Relaxed point defects in Ba2Zr6BCl17 (I4/m)

Each is one defect in a periodic cell, named by the atoms that it adds and removes. Nearby atoms may have rearranged, and its site needn't be the most stable one. Unless it was free, the lattice is the bulk crystal's, which may come from another functional.

One Cl vacancy (B3Ba6Cl50Zr18, net moment 1 μB), relaxed in r2SCAN+rVV10:
77
Lattice="-11.4043 0 0 0 -11.4043 0 17.1064 17.1064 14.8389" pbc="T T T"
Cl -8.094 -9.988 0.007
Cl -4.657 -9.749 0.009
Cl -1.417 -8.094 0.007
Cl -9.749 -6.747 0.009
Cl -5.702 -5.702 0.012
Cl -1.655 -4.657 0.009
Cl -9.988 -3.31 0.007
Cl -6.747 -1.655 0.009
Cl -3.31 -1.417 0.007
Zr 0 0 2.197
Cl -6.643 -8.085 2.418
Cl -3.32 -6.643 2.418
Cl -8.085 -4.761 2.418
Cl -4.761 -3.32 2.418
Ba 0 -5.702 2.459
Ba -5.702 0 2.459
Zr -5.702 -5.702 2.633
Cl -0.938 -2.349 2.556
Cl 2.349 -0.938 2.556
Cl -2.349 0.938 2.556
Cl 0.938 2.349 2.556
Zr 3.572 -4.858 4.946
Cl -2.401 -4.277 4.946
Cl 1.032 -4.054 4.946
Zr -4.858 -3.572 4.946
Cl 4.277 -2.401 4.946
Cl -4.054 -1.032 4.946
Cl 4.054 1.032 4.946
Cl -4.277 2.401 4.946
Zr 4.858 3.572 4.946
Cl -1.032 4.054 4.946
Cl 2.401 4.277 4.946
Zr -3.572 4.858 4.946
B 5.702 5.702 4.946
Cl -0.938 -2.349 7.337
Cl 2.349 -0.938 7.337
Cl -2.349 0.938 7.337
Cl 0.938 2.349 7.337
Zr 5.702 5.702 7.26
Ba 5.702 0 7.434
Ba 0 5.702 7.434
Cl 4.761 3.32 7.474
Cl 8.085 4.761 7.474
Cl 3.32 6.643 7.474
Cl 6.643 8.085 7.474
Zr 0 0 7.696
Zr 9.279 0.85 9.902
Cl 3.31 1.417 9.886
Cl 6.747 1.655 9.883
Zr 0.85 2.126 9.902
Cl 9.988 3.31 9.886
Cl 1.655 4.657 9.883
Cl 5.702 5.702 9.881
Cl 9.749 6.747 9.883
Cl 1.417 8.094 9.886
Zr 10.554 9.279 9.902
Cl 4.657 9.749 9.883
Cl 8.094 9.988 9.886
Zr 2.126 10.554 9.902
B 11.404 11.404 9.957
Zr 11.404 11.404 12.23
Cl 4.758 3.312 12.301
Cl 8.092 4.758 12.301
Cl 3.312 6.646 12.301
Cl 6.646 8.092 12.301
Ba 11.404 5.702 12.366
Cl 10.46 9.014 12.431
Cl 13.794 10.46 12.431
Ba 5.702 11.404 12.366
Cl 9.014 12.348 12.431
Cl 12.348 13.794 12.431
Zr 5.702 5.702 12.501
B 5.702 5.702 14.774
Zr 14.981 6.553 14.83
Zr 6.553 7.828 14.83
Zr 16.256 14.981 14.83
Zr 7.828 16.256 14.83
